Relaxed surfaces of SnFe5 (C2/m)

Miller indices refer to the conventional cell with roughly a = 8.9 Å, b = 4.2 Å, c = 5.2 Å, beta = 125.3°. A slab's termination, or an adsorbate's site, needn't be the most stable one. Unless it was free, the lattice is the bulk crystal's, which may come from another functional.

A (010) slab (30 Fe and 6 Sn atoms, net moment 81.4 μB), relaxed in r2SCAN:
36
Lattice="5.2029 0 0 -0.0021 7.2369 0 0 0 24.7278" pbc="T T F"
Sn 0 0 6.743
Fe 1.629 2.35 7.099
Fe 3.571 4.887 7.099
Fe 2.601 0 7.309
Fe 4.225 2.468 7.305
Fe 0.976 4.769 7.305
Fe 3.513 1.119 9.249
Fe 0.894 1.248 9.155
Fe -0.001 3.618 9.235
Fe 4.307 5.989 9.155
Fe 1.687 6.118 9.249
Sn 2.6 3.618 9.262
Sn 0 0 11.32
Fe 2.601 0 11.341
Fe 1.635 2.315 11.313
Fe 4.277 2.496 11.332
Fe 0.924 4.741 11.332
Fe 3.566 4.922 11.313
Fe 3.526 1.122 13.396
Fe 0.966 1.304 13.415
Fe -0.001 3.618 13.386
Sn 2.6 3.618 13.408
Fe 4.235 5.933 13.415
Fe 1.674 6.115 13.396
Sn 0 0 15.466
Fe 2.601 0 15.493
Fe 4.29 2.499 15.479
Fe 0.911 4.738 15.479
Fe 1.707 2.37 15.572
Fe 3.494 4.866 15.572
Fe 3.578 1.15 17.423
Fe -0.001 3.618 17.418
Fe 1.622 6.087 17.423
Fe 0.971 1.268 17.629
Fe 4.23 5.969 17.629
Sn 2.6 3.618 17.985

A (001) slab (30 Fe and 6 Sn atoms, net moment 81 μB), relaxed in r2SCAN:
36
Lattice="4.9227 0 0 -1.3748 7.5679 0 0 0 26.9517" pbc="T T F"
Sn -1.261 7.524 7.065
Fe 2.644 0.939 7.97
Fe -0.32 4.868 8.04
Fe 0.51 2.143 8.643
Fe 2.29 5.799 8.663
Fe 3.079 3.168 9.126
Fe 0.03 6.9 9.284
Fe 4.097 0.384 9.829
Fe 0.973 4.161 9.896
Fe 1.913 1.412 10.638
Fe 3.699 5.185 10.656
Sn -0.437 2.499 11.328
Sn 1.391 6.284 11.396
Fe 2.204 3.584 12.09
Fe -0.944 7.363 12.075
Fe 3.194 0.82 12.879
Fe 0.044 4.586 12.881
Fe 0.965 1.855 13.454
Fe 2.764 5.628 13.498
Fe 3.685 2.897 14.07
Fe 0.535 6.663 14.072
Fe 4.672 0.12 14.877
Fe 1.524 3.899 14.862
Sn 2.338 1.199 15.555
Sn -0.757 4.984 15.623
Fe 0.029 2.298 16.296
Fe 1.815 6.071 16.314
Fe 2.756 3.322 17.056
Fe -0.368 7.1 17.123
Fe 3.699 0.583 17.668
Fe 0.649 4.316 17.826
Fe 1.439 1.684 18.289
Fe 3.218 5.34 18.308
Fe 4.048 2.615 18.912
Fe 1.084 6.544 18.982
Sn -1.308 7.527 19.886

A (20-1) slab (15 Fe and 3 Sn atoms, net moment 40 μB), relaxed in r2SCAN with the first 6 atoms held:
18
Lattice="4.1791 0 0 2.0896 4.456 0 0 0 24.9575" pbc="T T F"
Fe 2.09 1.243 11.407
Sn 4.179 2.839 11.386
Fe 2.09 4.436 11.365
Fe 2.09 2.771 13.405
Fe 4.179 1.321 13.499
Fe 4.179 4.327 13.592
Sn 2.09 1.405 6.907
Fe 4.179 2.982 7.328
Fe 2.09 4.25 7.355
Fe 4.179 1.353 9.199
Fe 4.179 4.393 9.27
Fe 2.09 2.863 9.355
Fe 2.09 1.399 15.622
Fe 4.179 2.669 15.641
Sn 2.09 4.241 15.605
Fe 4.179 4.263 17.599
Fe 4.179 1.352 17.771
Fe 2.09 2.701 17.782

A (11-2) slab (25 Fe and 5 Sn atoms, net moment 67.5 μB), relaxed in r2SCAN:
30
Lattice="4.9227 0 0 1.3759 7.5669 0 0 0 22.9076" pbc="T T F"
Sn 0.02 0.078 6.885
Fe 1.06 5.048 7.218
Fe 3.109 3.716 7.254
Fe 2.597 1.278 7.359
Fe 0.528 2.657 7.401
Fe 3.69 6.236 7.4
Fe 1.339 0.612 9.317
Fe 4.09 1.841 9.254
Fe 2.217 5.725 9.331
Fe 1.925 3.126 9.384
Sn 4.53 4.428 9.36
Fe 5.001 7.032 9.375
Fe 5.348 2.587 11.45
Fe 3.7 6.266 11.36
Sn 2.751 1.288 11.454
Fe 3.178 3.877 11.547
Fe 0.977 5.071 11.454
Fe 1.529 7.556 11.458
Fe 1.876 3.11 13.532
Sn 2.347 5.714 13.547
Fe 4.952 7.016 13.523
Fe 4.162 1.964 13.591
Fe 4.66 4.418 13.577
Fe 1.411 0.735 13.654
Fe 2.905 1.297 15.549
Fe 3.187 3.906 15.508
Fe 1.426 7.486 15.506
Fe 5.818 5.095 15.689
Fe 3.768 6.426 15.653
Sn 0.558 2.498 16.022

A (310) slab (25 Fe and 5 Sn atoms, net moment 67.8 μB), relaxed in r2SCAN:
30
Lattice="5.2029 0 0 -2.6025 7.2381 0 0 0 22.7815" pbc="T T F"
Sn -0.068 7.202 6.861
Fe 3.672 2.359 7.211
Fe 1.622 4.911 7.199
Fe 0.935 2.418 7.343
Fe -0.965 4.73 7.336
Fe 5.148 0.06 7.385
Fe -1.666 6.063 9.217
Fe 1.687 1.132 9.333
Fe 4.27 1.258 9.269
Fe 0.006 3.624 9.289
Sn 2.605 3.605 9.33
Fe 0.882 6.03 9.325
Fe 0.968 2.44 11.323
Fe -0.924 4.87 11.301
Sn 0.002 0.002 11.391
Fe 2.604 0.002 11.391
Fe 3.529 2.371 11.481
Fe 1.637 4.801 11.459
Fe 0.917 6.109 13.448
Fe 1.722 1.211 13.456
Sn -0.001 3.636 13.452
Fe 2.599 3.617 13.492
Fe -1.666 5.983 13.512
Fe 4.27 1.178 13.564
Fe 3.569 2.512 15.446
Fe 1.67 4.823 15.439
Fe -2.544 7.181 15.396
Fe 0.983 2.33 15.582
Fe -1.068 4.882 15.571
Sn 2.672 0.04 15.92

A (201) slab (50 Fe and 10 Sn atoms, net moment 136.6 μB), relaxed in r2SCAN:
60
Lattice="4.1791 0 0 0 17.2067 0 0 0 25.2214" pbc="T T F"
Fe 0 2.143 7.344
Fe 2.09 0.391 7.662
Fe 0 8.834 7.694
Sn 0 4.736 7.987
Fe 2.09 6.846 8.038
Fe 0 15.39 8.049
Sn 2.09 13.268 8.052
Fe 2.09 2.784 8.561
Fe 0 11.39 8.585
Fe 0 0.467 8.913
Fe 2.09 9.137 8.893
Fe 0 7.06 9.327
Fe 2.09 15.659 9.321
Fe 2.09 5.079 9.759
Fe 0 13.627 9.763
Fe 0 2.885 10.087
Fe 2.09 11.464 10.078
Sn 2.09 0.824 10.466
Sn 0 9.43 10.455
Fe 2.09 7.454 10.749
Fe 0 16.019 10.765
Fe 0 5.226 11.031
Fe 2.09 13.842 11.039
Fe 2.09 3.216 11.482
Fe 0 11.811 11.508
Fe 0 1.151 11.992
Fe 2.09 9.762 11.993
Fe 0 7.548 12.321
Fe 2.09 16.137 12.314
Sn 2.09 5.558 12.611
Sn 0 14.161 12.611
Fe 0 3.567 12.901
Fe 2.09 12.185 12.907
Fe 2.09 1.353 13.229
Fe 0 9.964 13.229
Fe 2.09 7.899 13.739
Fe 0 16.511 13.713
Fe 0 5.889 14.191
Fe 2.09 14.481 14.182
Fe 2.09 3.661 14.472
Fe 0 12.303 14.457
Sn 0 1.685 14.766
Sn 2.09 10.292 14.755
Fe 0 8.231 15.134
Fe 2.09 16.858 15.143
Fe 2.09 6.036 15.463
Fe 0 14.695 15.458
Fe 0 4.055 15.894
Fe 2.09 12.663 15.901
Fe 2.09 1.978 16.328
Fe 0 10.649 16.309
Fe 0 16.932 16.637
Fe 2.09 8.331 16.66
Fe 2.09 4.269 17.183
Sn 0 6.379 17.235
Fe 0 12.932 17.172
Sn 2.09 15.054 17.169
Fe 0 2.282 17.528
Fe 2.09 10.725 17.559
Fe 0 8.972 17.877

A (11-1) slab (40 Fe and 8 Sn atoms, net moment 108.6 μB), relaxed in r2SCAN:
48
Lattice="4.9216 0 0 0.7963 9.8131 0 0 0 27.3128" pbc="T T F"
Fe 3.405 1.753 7.4
Fe 3.307 9.071 7.819
Fe 2.774 4.143 7.885
Fe 1.279 2.254 8.377
Sn 5.255 4.964 8.449
Fe 1.922 7.094 8.429
Sn 0.865 9.685 8.463
Fe 4.422 7.561 9.404
Fe 3.961 2.754 9.46
Fe 2.655 0.588 9.786
Fe 3.058 5.473 9.857
Fe 1.698 3.465 10.427
Fe 2.168 8.356 10.421
Fe 0.56 1.233 10.922
Fe 0.957 6.151 10.953
Fe 4.896 9.036 11.426
Fe 4.491 4.162 11.514
Sn 3.143 1.932 12.017
Sn 3.549 6.832 12.045
Fe 2.186 4.618 12.627
Fe 2.6 9.521 12.606
Fe 0.807 2.548 13.052
Fe 1.208 7.459 13.052
Fe 4.518 0.421 13.628
Fe 4.924 5.35 13.684
Fe 3.713 3.223 14.261
Fe 4.108 8.126 14.26
Fe 2.334 1.153 14.686
Fe 2.716 6.063 14.706
Sn 1.377 3.839 15.296
Sn 1.768 8.752 15.268
Fe 4.951 1.609 15.799
Fe 5.342 6.549 15.887
Fe 3.96 4.538 16.391
Fe 4.359 9.434 16.36
Fe 2.822 2.306 16.886
Fe 3.149 7.228 16.892
Fe 1.462 0.298 17.456
Fe 1.865 5.184 17.527
Fe 0.559 3.017 17.853
Fe 0.895 8.024 17.909
Sn 4.186 0.808 18.864
Fe 3.241 3.517 18.935
Sn 4.451 5.899 18.85
Fe 3.395 8.491 18.884
Fe 1.746 1.629 19.428
Fe 2.009 6.514 19.494
Fe 1.116 4.018 19.913

A (21-1) slab (40 Fe and 8 Sn atoms, net moment 109.4 μB), relaxed in r2SCAN:
48
Lattice="6.6735 0 0 -2.6187 7.936 0 0 0 24.8113" pbc="T T F"
Sn 0.711 4.645 6.967
Fe 2.286 6.948 7.225
Fe -0.295 2.086 7.289
Fe 3.305 3.671 7.312
Fe 1.736 0.543 7.355
Fe -1.89 6.009 7.364
Sn 4.064 1.317 8.439
Fe -1.271 3.892 8.648
Fe 6.607 0.059 8.693
Fe 0.215 6.697 8.672
Fe 1.498 2.64 8.763
Fe 2.699 5.314 8.819
Fe 0.7 4.715 10.137
Fe 2.073 0.594 10.153
Fe -0.638 2.015 10.17
Fe 3.537 3.369 10.196
Sn -1.869 5.963 10.208
Fe 2.117 7.289 10.265
Fe 4.057 1.406 11.585
Sn 1.426 2.666 11.649
Fe 2.717 5.225 11.649
Fe 0.151 0.137 11.66
Fe -1.173 3.92 11.743
Fe 0.138 6.651 11.682
Fe 3.459 3.334 13.129
Fe -1.903 6.065 13.069
Fe 2.159 0.644 13.226
Fe -0.608 1.912 13.151
Fe 0.88 4.76 13.162
Sn 2.171 7.319 13.162
Fe 1.481 2.696 14.546
Fe 0.181 0.034 14.641
Sn -1.207 4.023 14.603
Fe 0.061 6.616 14.615
Fe 4.143 1.455 14.658
Fe 2.898 5.27 14.674
Fe 0.898 4.671 15.992
Fe 2.099 7.345 16.048
Fe -0.391 1.99 16.118
Fe 3.383 3.288 16.139
Fe -1.805 6.094 16.163
Sn 2.153 0.732 16.372
Fe -1.186 3.977 17.448
Fe 4.48 1.506 17.456
Fe 0.292 6.314 17.5
Fe 3.893 7.899 17.522
Fe 1.312 3.038 17.586
Sn 2.886 5.34 17.844

A (101) slab (35 Fe and 7 Sn atoms, net moment 96.2 μB), relaxed in r2SCAN with the first 23 atoms held:
42
Lattice="4.1791 0 0 0 12.6767 0 0 0 24.6392" pbc="T T F"
Fe 0 0.024 9.999
Fe 2.09 2.252 10.074
Sn 0 4.272 10.11
Fe 2.09 6.291 10.147
Fe 2.09 10.61 10.11
Fe 0 8.52 10.221
Fe 2.09 8.498 11.484
Sn 2.09 0.069 11.595
Fe 0 2.089 11.632
Fe 0 6.408 11.595
Fe 0 10.727 11.559
Fe 2.09 4.318 11.706
Fe 0 4.295 12.97
Fe 2.09 6.524 13.044
Fe 2.09 2.205 13.081
Sn 0 8.544 13.081
Fe 2.09 10.563 13.117
Fe 0 0.115 13.192
Fe 2.09 0.093 14.455
Fe 0 2.322 14.529
Sn 2.09 4.341 14.566
Fe 0 6.36 14.602
Fe 0 10.679 14.566
Sn 0 0.022 7.028
Fe 2.09 2.086 7.329
Fe 0 4.316 7.273
Fe 2.09 6.117 7.27
Sn 2.09 8.523 8.431
Fe 2.09 4.207 8.532
Fe 0 2.146 8.614
Fe 0 6.516 8.6
Fe 2.09 0.03 8.702
Fe 0 10.552 8.759
Fe 2.09 8.601 14.688
Fe 2.09 10.708 15.865
Fe 2.09 2.083 16.029
Fe 0 8.452 15.968
Fe 0 4.358 16.129
Fe 2.09 6.57 16.061
Sn 0 0.159 16.193
Fe 2.09 4.537 17.371
Fe 0 6.376 17.37

A (31-1) slab (50 Fe and 10 Sn atoms, net moment 136.2 μB), relaxed in r2SCAN:
60
Lattice="7.6917 0 0 2.641 8.4485 0 0 0 26.3875" pbc="T T F"
Fe 0.979 2.395 7.407
Fe 5.501 1.522 7.713
Fe 2.876 5.657 7.668
Sn 2.645 8.395 7.996
Fe 2.865 0.808 8.133
Sn 5.177 4.306 8.071
Fe 8.075 4.827 8.106
Fe 7.597 7.72 8.702
Fe 2.479 3.526 8.762
Fe 4.575 6.861 9.122
Fe 7.065 2.715 9.157
Fe 4.322 2.138 9.645
Fe 9.465 6.354 9.607
Fe 1.363 1.451 9.967
Fe 6.565 5.695 9.955
Fe 6.242 0.64 10.393
Fe 3.74 4.907 10.437
Sn 8.562 4.198 10.809
Sn 6.027 8.407 10.769
Fe 5.78 3.505 11.121
Fe 3.265 7.709 11.079
Fe 2.848 2.657 11.571
Fe 8.02 6.89 11.571
Fe 7.684 2.057 11.982
Fe 5.178 6.284 11.99
Fe 4.826 1.463 12.394
Fe 2.309 5.704 12.412
Fe 1.917 0.646 12.871
Fe 7.085 4.879 12.888
Sn 4.287 4.162 13.194
Sn 9.453 8.386 13.194
Fe 1.488 3.445 13.499
Fe 6.656 7.678 13.517
Fe 6.264 2.621 13.976
Fe 3.747 6.862 13.994
Fe 3.395 2.041 14.398
Fe 8.581 6.267 14.406
Fe 0.553 1.434 14.817
Fe 5.725 5.667 14.816
Fe 5.308 0.615 15.309
Fe 2.793 4.82 15.266
Sn 7.703 4.126 15.579
Sn 5.187 8.366 15.619
Fe 4.833 3.418 15.95
Fe 10.022 7.684 15.994
Fe 2.008 2.63 16.432
Fe 7.21 6.873 16.42
Fe 4.251 6.187 16.742
Fe 6.8 1.97 16.78
Fe 9.199 5.609 17.23
Fe 3.998 1.463 17.266
Fe 6.094 4.798 17.626
Fe 0.976 0.604 17.686
Fe 8.19 3.497 18.281
Sn 3.396 4.018 18.316
Fe 5.708 7.516 18.254
Sn 8.569 8.378 18.392
Fe 5.697 2.667 18.719
Fe 3.072 6.802 18.675
Fe 7.594 5.929 18.98

A (31-2) slab (25 Fe and 5 Sn atoms, net moment 67.8 μB), relaxed in r2SCAN:
30
Lattice="4.9216 0 0 -1.3762 7.5676 0 0 0 24.0508" pbc="T T F"
Fe 4.23 2.735 7.328
Fe 1.119 6.335 7.304
Sn -1.312 7.542 7.502
Fe 1.628 3.862 7.851
Fe 2.644 0.948 8.466
Fe -0.449 4.924 8.481
Fe 0.578 2.073 9.26
Fe 2.224 5.834 9.321
Sn 3.136 3.122 9.906
Fe -0.019 6.955 9.877
Fe 4.099 0.46 10.545
Fe 0.823 4.147 10.615
Fe 1.804 1.374 11.408
Fe 3.722 5.255 11.367
Fe -0.4 2.494 12.025
Sn 1.373 6.278 12.025
Fe 2.318 3.615 12.643
Fe -0.976 7.302 12.684
Fe 3.299 0.842 13.436
Fe 0.023 4.528 13.506
Sn 0.986 1.867 14.145
Fe 2.765 5.601 14.174
Fe 0.522 6.722 14.729
Fe 3.544 2.916 14.791
Fe 4.571 0.065 15.57
Fe 1.478 4.041 15.585
Fe 2.494 1.127 16.199
Sn -0.864 5.015 16.548
Fe -0.108 2.254 16.722
Fe 1.627 6.222 16.747

A (40-1) slab (50 Fe and 10 Sn atoms, net moment 134.5 μB), relaxed in r2SCAN:
60
Lattice="8.3582 0 0 2.0896 8.6015 0 0 0 25.2238" pbc="T T F"
Sn 2.1 8.504 7.099
Fe 4.156 5.203 7.746
Fe 8.399 5.3 7.708
Fe 6.159 1.181 8.043
Fe 2.212 1.165 8.052
Fe 6.262 6.498 8.372
Fe 2.108 6.311 8.497
Fe 8.345 2.245 8.607
Fe 4.195 2.411 8.743
Fe 8.406 7.539 8.948
Sn 2.046 3.811 9.026
Sn 6.314 3.895 8.958
Fe 4.143 7.526 8.976
Fe 4.184 0.18 9.696
Fe 8.361 0.172 9.842
Fe 4.187 5.218 10.121
Fe 8.355 5.247 10.109
Fe 2.091 1.517 10.414
Fe 6.273 1.554 10.413
Fe 6.268 6.368 10.799
Fe 2.094 6.361 10.869
Fe 4.178 2.813 11.046
Fe 8.36 2.826 10.981
Sn 4.19 7.772 11.61
Sn 8.349 7.782 11.566
Fe 2.088 4.077 11.871
Fe 6.269 4.088 11.864
Fe 4.183 0.565 12.294
Fe 8.355 0.563 12.309
Fe 4.173 5.394 12.616
Fe 8.364 5.412 12.608
Fe 2.093 1.64 12.915
Fe 6.264 1.638 12.93
Fe 2.091 6.728 13.352
Fe 6.269 6.717 13.359
Sn 8.347 3.033 13.613
Sn 4.188 3.023 13.658
Fe 4.177 7.979 14.243
Fe 8.359 7.993 14.178
Fe 2.086 4.444 14.354
Fe 6.269 4.437 14.425
Fe 4.175 0.649 14.811
Fe 8.357 0.687 14.81
Fe 4.182 5.558 15.115
Fe 8.35 5.587 15.103
Fe 2.087 2.032 15.382
Fe 6.264 2.024 15.528
Fe 8.394 3.279 16.248
Sn 2.133 6.994 16.197
Fe 4.131 3.266 16.276
Sn 6.223 6.91 16.266
Fe 8.342 8.395 16.481
Fe 4.193 8.56 16.616
Fe 2.071 4.495 16.726
Fe 6.275 4.307 16.852
Fe 4.289 1.023 17.181
Fe 8.236 1.039 17.171
Fe 4.138 5.506 17.516
Fe 8.382 5.602 17.478
Sn 2.079 2.302 18.125

A (111) slab (50 Fe and 10 Sn atoms, net moment 135.9 μB), relaxed in r2SCAN:
60
Lattice="7.691 0 0 -2.6398 8.4508 0 0 0 26.4452" pbc="T T F"
Fe 5.263 6.344 7.447
Fe 0.086 6.376 7.409
Fe 2.651 6.463 7.45
Sn 1.588 4.035 8.031
Sn 6.789 0.259 8.063
Fe -0.908 8.426 8.31
Fe 4.189 4.369 8.353
Fe 4.162 0.069 8.504
Fe -1.019 4.384 8.506
Fe 3.275 2.296 9.529
Fe 0.664 2.118 9.576
Fe 5.792 2.164 9.557
Fe 0.869 6.365 9.638
Fe 3.411 6.42 9.689
Fe -1.712 6.514 9.678
Fe 5.149 0.096 10.71
Fe -0.016 4.275 10.7
Sn 2.525 0.074 10.824
Fe 7.563 0.132 10.816
Fe 2.406 4.344 10.782
Sn 5.053 4.308 10.843
Fe 4.148 2.123 12.023
Fe 1.606 2.233 11.956
Fe 6.766 2.311 11.965
Fe 1.68 6.533 12.014
Fe -0.928 6.341 12.106
Fe 4.23 6.462 12.058
Fe 0.872 0.112 13.113
Fe 3.393 4.335 13.098
Sn 5.934 0.123 13.223
Sn 0.769 4.348 13.223
Fe 3.305 0.134 13.332
Fe 5.835 4.361 13.347
Fe 2.465 2.355 14.339
Fe -0.143 2.163 14.431
Fe 4.998 2.235 14.388
Fe 5.08 6.573 14.422
Fe 2.463 6.385 14.481
Fe -0.069 6.464 14.489
Fe 4.305 0.114 15.629
Sn 1.652 0.172 15.621
Sn 4.175 4.388 15.602
Fe 6.719 0.15 15.735
Fe -0.869 4.352 15.663
Fe 1.553 4.421 15.746
Fe 3.249 2.183 16.767
Fe 0.668 2.331 16.807
Fe 5.817 2.276 16.756
Fe -1.738 6.401 16.916
Fe 3.436 6.532 16.889
Fe 0.873 6.578 16.869
Fe 0.015 0.177 17.941
Fe 2.556 4.313 17.94
Fe 2.445 0.271 18.135
Fe 5.039 4.328 18.092
Sn -0.051 4.661 18.414
Sn 2.439 8.437 18.382
Fe 6.577 2.233 18.995
Fe 1.451 2.32 19.036
Fe 3.965 2.352 18.999
